Relaxed surfaces of Nb3B12Tb2Mg2Na (P-6m2)

Miller indices refer to the conventional cell with roughly a = 3.2 Å, c = 27.1 Å. A slab's termination, or an adsorbate's site, needn't be the most stable one. Unless it was free, the lattice is the bulk crystal's, which may come from another functional.

A (10-14) slab (60 B, 10 Mg, 5 Na, 15 Nb and 10 Tb atoms), relaxed in r2SCAN+rVV10 with the first 33 atoms held:
100
Lattice="3.1192 0 0 0 29.3951 0 0 0 27.9208" pbc="T T F"
B 1.56 0.968 11.857
Na 0 9.402 12.286
B 0 14.387 12.32
Mg 1.56 12.412 12.507
B 1.56 22.219 12.511
Tb 0 20.025 12.612
B 0 0.637 12.694
B 1.56 17.835 12.714
Tb 1.56 27.843 12.797
Mg 0 6.061 12.902
B 0 25.649 12.898
B 1.56 4.087 13.089
B 0 17.504 13.552
B 1.56 25.318 13.735
Nb 1.56 15.624 13.777
B 0 3.754 13.926
B 0 13.724 13.994
Nb 0 23.437 13.96
Nb 1.56 1.856 14.144
B 1.56 21.557 14.185
B 0 29.371 14.369
Na 1.56 8.409 14.798
B 1.56 13.394 14.832
Mg 0 11.419 15.019
B 0 21.226 15.023
Tb 1.56 19.032 15.124
B 0 16.842 15.227
B 1.56 29.039 15.206
Tb 0 26.85 15.309
Mg 1.56 5.068 15.414
B 1.56 24.656 15.41
B 0 3.094 15.602
B 1.56 16.512 16.064
Mg 0 7.439 7.4
Tb 1.56 0.472 7.609
B 1.56 19.478 7.901
B 0 27.747 8.027
B 1.56 5.885 8.185
B 0 19.315 8.364
B 1.56 27.355 8.602
B 0 5.572 8.831
Nb 1.56 17.437 8.907
Nb 0 25.531 9.038
Na 1.56 10.372 9.137
B 0 15.732 9.117
Nb 1.56 3.823 9.244
B 0 1.947 9.323
B 1.56 23.789 9.252
B 1.56 15.316 9.805
Tb 1.56 21.133 9.883
B 0 23.314 9.921
Mg 0 13.424 9.952
B 1.56 1.597 10.111
B 0 18.829 10.176
Mg 1.56 6.998 10.322
Tb 0 28.89 10.3
B 1.56 26.678 10.411
B 0 5.025 10.613
B 1.56 18.501 11.016
B 0 26.327 11.219
Nb 0 16.604 11.334
B 1.56 4.71 11.418
B 1.56 14.718 11.51
Nb 1.56 24.448 11.489
Nb 0 2.823 11.628
B 0 22.558 11.637
Nb 0 14.656 16.298
B 0 24.316 16.284
B 1.56 2.769 16.416
Nb 1.56 22.426 16.433
B 1.56 12.762 16.499
Nb 0 0.878 16.587
B 0 20.546 16.702
B 1.56 28.374 16.905
B 0 12.454 17.308
B 1.56 20.194 17.511
Na 0 7.38 17.602
Mg 1.56 10.486 17.574
Tb 0 17.978 17.623
B 0 28.046 17.744
B 1.56 15.876 17.813
Mg 0 4.067 18.017
B 0 23.561 18.001
Tb 1.56 25.743 18.039
B 1.56 2.167 18.116
B 0 15.518 18.6
Nb 1.56 13.635 18.68
B 1.56 23.085 18.669
B 0 1.753 18.808
Nb 0 21.342 18.883
Nb 1.56 0.044 19.012
B 0 11.882 19.092
B 1.56 19.518 19.319
B 0 27.563 19.558
B 1.56 11.553 19.731
B 0 19.126 19.894
B 1.56 27.401 20.022
Tb 1.56 17.003 20.311
Na 1.56 6.556 20.483
Mg 0 9.973 20.5

A (0001) slab (12 B, 2 Mg, 1 Na, 3 Nb and 2 Tb atoms), relaxed in r2SCAN+rVV10 with the first 14 atoms held:
20
Lattice="3.1192 0 0 -1.5596 2.7013 0 0 0 39.8368" pbc="T T F"
B 1.56 0.9 12.81
B 0 1.801 12.81
Tb 0 0 14.809
B 1.56 0.9 16.812
B 0 1.801 16.812
Nb 0 0 18.478
B 1.56 0.9 20.144
B 0 1.801 20.144
Tb 0 0 22.148
B 1.56 0.9 24.146
B 0 1.801 24.146
Nb 0 0 25.813
B 1.56 0.9 27.498
B 0 1.801 27.499
Mg 0 0 7.665
B 1.56 0.9 9.461
B 0 1.801 9.461
Nb 0 0 11.144
Mg 0 0 29.272
Na 0 1.801 32.152

A (10-14) slab (60 B, 10 Mg, 5 Na, 15 Nb and 10 Tb atoms), relaxed in r2SCAN+rVV10 with the first 35 atoms held:
100
Lattice="3.1192 0 0 0 29.3951 0 0 0 28.1263" pbc="T T F"
B 0 22.55 11.776
B 1.56 0.968 11.96
Na 0 9.402 12.388
B 0 14.387 12.422
Mg 1.56 12.412 12.61
B 1.56 22.219 12.613
Tb 0 20.025 12.714
B 0 0.637 12.797
B 1.56 17.835 12.817
Tb 1.56 27.843 12.9
Mg 0 6.061 13.004
B 0 25.649 13.001
B 1.56 4.087 13.192
B 0 17.504 13.655
B 1.56 25.318 13.838
Nb 1.56 15.624 13.879
B 0 3.754 14.029
B 0 13.724 14.097
Nb 0 23.437 14.063
Nb 1.56 1.856 14.247
B 1.56 21.557 14.288
B 0 29.371 14.472
Na 1.56 8.409 14.901
B 1.56 13.394 14.935
Mg 0 11.419 15.122
B 0 21.226 15.126
Tb 1.56 19.032 15.227
B 0 16.842 15.329
B 1.56 29.039 15.309
Tb 0 26.85 15.412
Mg 1.56 5.068 15.517
B 1.56 24.656 15.513
B 0 3.094 15.704
B 1.56 16.512 16.167
B 0 24.325 16.35
Tb 0 21.985 7.521
Mg 0 7.521 7.568
B 1.56 19.888 7.943
B 0 27.323 8.162
B 1.56 5.943 8.331
B 0 19.493 8.532
B 1.56 27.15 8.64
B 0 5.622 8.951
Nb 1.56 17.652 8.969
Nb 0 25.315 9.14
B 0 15.905 9.194
B 1.56 23.468 9.237
Na 1.56 10.46 9.285
Nb 1.56 3.865 9.39
B 0 2.132 9.581
B 1.56 15.453 9.881
Mg 0 13.539 10.011
B 0 23.147 10.034
B 1.56 1.678 10.243
Tb 1.56 21.035 10.222
Tb 0 28.914 10.173
B 0 18.84 10.328
Mg 1.56 7.035 10.463
B 1.56 26.647 10.457
B 0 5.056 10.749
B 1.56 18.497 11.14
B 0 26.316 11.29
Nb 0 16.632 11.42
B 1.56 4.729 11.544
B 1.56 14.757 11.59
Nb 1.56 24.405 11.552
Nb 0 2.848 11.805
Nb 0 14.629 16.326
B 1.56 2.732 16.542
B 1.56 12.742 16.58
Nb 1.56 22.47 16.575
Nb 0 0.851 16.707
B 0 20.557 16.837
B 1.56 28.38 16.987
B 0 12.419 17.376
Mg 1.56 10.445 17.639
Na 0 7.316 17.697
B 1.56 20.226 17.669
B 0 28.037 17.798
B 1.56 15.79 17.887
Tb 1.56 25.841 17.906
Tb 0 17.951 17.954
B 0 23.728 18.092
B 1.56 2.033 18.245
Mg 0 3.952 18.161
B 0 15.332 18.55
Nb 1.56 13.591 18.739
B 0 1.582 18.935
B 1.56 23.407 18.889
Nb 0 21.56 18.986
B 0 11.831 19.178
Nb 1.56 29.227 19.156
B 1.56 19.723 19.486
B 0 27.386 19.595
B 1.56 11.495 19.792
B 0 19.549 19.962
B 1.56 26.991 20.185
Mg 0 9.893 20.539
Na 1.56 6.46 20.553
Tb 0 24.892 20.606

A (10-12) slab (48 B, 8 Mg, 4 Na, 12 Nb and 8 Tb atoms), relaxed in r2SCAN+rVV10 with the first 40 atoms held:
80
Lattice="3.1192 0 0 0 27.8659 0 0 0 29.3158" pbc="T T F"
B 0 17.27 12.142
B 1.56 4.338 12.34
Tb 1.56 22.695 12.296
B 0 0.238 12.447
Mg 0 9.536 12.449
B 0 20.56 12.792
B 1.56 7.628 12.99
B 1.56 17.097 13.026
Nb 1.56 26.295 13.008
B 0 4.164 13.223
Mg 0 15.188 13.566
B 0 24.486 13.568
Tb 1.56 2.029 13.719
B 1.56 20.385 13.676
B 0 7.452 13.873
Na 1.56 12.187 13.891
Nb 0 18.576 14.236
B 0 27.755 14.214
Nb 1.56 5.624 14.43
B 1.56 24.311 14.452
B 1.56 16.747 14.792
Tb 0 22.171 14.946
B 0 3.815 14.99
Mg 1.56 9.012 15.099
B 1.56 27.58 15.098
B 1.56 20.036 15.442
B 0 7.104 15.64
B 0 16.573 15.676
Nb 0 25.771 15.658
B 1.56 3.64 15.873
Mg 1.56 14.664 16.216
B 1.56 23.962 16.218
B 0 19.862 16.326
Tb 0 1.505 16.369
B 1.56 6.928 16.523
Na 0 11.663 16.541
Nb 1.56 18.052 16.886
B 1.56 27.231 16.864
Nb 0 5.1 17.08
B 0 23.787 17.102
B 1.56 8.478 8.017
Tb 1.56 3.041 8.257
B 0 8.352 8.479
B 0 1.04 9.045
Nb 1.56 6.589 9.268
B 1.56 0.747 9.677
B 0 4.797 9.692
Mg 1.56 10.011 9.753
B 1.56 17.748 9.874
B 0 17.721 10.339
B 0 8.099 10.354
Nb 0 26.894 10.447
B 1.56 4.614 10.523
Na 0 12.751 10.816
Mg 1.56 15.683 10.894
B 1.56 25.181 10.972
Tb 0 2.574 11.085
B 1.56 7.934 11.214
B 1.56 0.42 11.582
Nb 1.56 19.09 11.729
B 0 24.851 11.711
Nb 0 6.11 11.802
B 0 16.215 17.445
Tb 1.56 21.613 17.61
B 0 26.899 17.659
B 1.56 3.377 17.77
Mg 0 8.365 17.768
B 0 19.529 18.143
Nb 1.56 25.206 18.207
B 0 3.24 18.263
B 1.56 16.098 18.292
Mg 0 14.272 18.945
B 1.56 19.38 19.032
B 0 23.494 18.987
Nb 0 17.565 19.419
Na 1.56 11.095 19.557
B 1.56 23.223 19.605
Tb 0 21.151 20.46
B 1.56 18.837 20.842
B 0 18.737 21.333

A (10-11) slab (48 B, 8 Mg, 4 Na, 12 Nb and 8 Tb atoms), relaxed in r2SCAN+rVV10 with the first 35 atoms held:
80
Lattice="3.1192 0 0 1.5596 27.4703 0 0 0 28.2727" pbc="T T F"
Nb 3.119 6.767 12.004
B 3.119 25.193 12.016
B 1.56 17.786 12.188
B 1.56 1.038 12.343
Mg 3.119 10.205 12.344
B 1.56 21.122 12.518
B 1.56 5.021 12.737
Mg 3.119 15.937 12.911
B 1.56 25.104 12.912
B 1.56 8.357 13.066
B 3.119 0.95 13.239
Nb 3.119 19.375 13.25
Na 1.56 12.983 13.523
B 3.119 4.932 13.633
Tb 3.119 23.022 13.611
B 3.119 8.268 13.962
B 1.56 17.608 13.98
Nb 3.119 26.673 13.971
Tb 1.56 2.855 14.332
B 1.56 20.944 14.31
Nb 1.56 6.502 14.693
B 1.56 24.927 14.704
B 3.119 17.52 14.877
B 3.119 0.773 15.031
Mg 1.56 9.939 15.032
B 3.119 20.856 15.206
B 3.119 4.755 15.425
Mg 1.56 15.672 15.599
B 3.119 24.838 15.6
B 3.119 8.092 15.755
B 1.56 0.684 15.927
Nb 1.56 19.109 15.938
Na 3.119 12.717 16.212
B 1.56 4.666 16.321
Tb 1.56 22.756 16.299
B 1.56 8.767 8.049
B 3.119 8.668 8.514
Tb 1.56 3.382 8.802
Nb 3.119 27.238 8.767
B 1.56 18.15 8.992
B 1.56 25.652 9.364
Nb 1.56 6.977 9.451
B 3.119 18.164 9.462
B 3.119 1.345 9.649
Mg 1.56 10.455 9.62
B 3.119 5.236 10.052
B 3.119 25.411 10.129
Mg 1.56 16.195 10.204
B 3.119 8.594 10.392
Na 3.119 13.276 10.412
B 1.56 1.255 10.528
Nb 1.56 19.65 10.707
Tb 1.56 23.333 10.757
B 1.56 5.135 10.908
B 1.56 8.521 11.264
B 3.119 17.882 11.318
Nb 1.56 26.973 11.326
Tb 3.119 3.117 11.614
B 3.119 21.215 11.658
B 1.56 7.99 16.592
Nb 1.56 26.328 16.647
B 3.119 17.333 16.671
B 3.119 20.706 17.039
Tb 3.119 2.628 17.236
Nb 3.119 6.282 17.24
B 1.56 17.299 17.525
B 3.119 24.64 17.479
B 1.56 0.403 17.801
Mg 3.119 9.549 17.753
B 1.56 20.645 17.936
B 1.56 4.696 18.237
B 1.56 24.479 18.176
B 3.119 0.324 18.313
Mg 3.119 15.541 18.35
Nb 3.119 18.874 18.501
B 3.119 4.666 18.754
Tb 3.119 22.526 19.203
Na 1.56 12.429 19.268
B 1.56 20.261 19.799
B 3.119 20.209 20.297
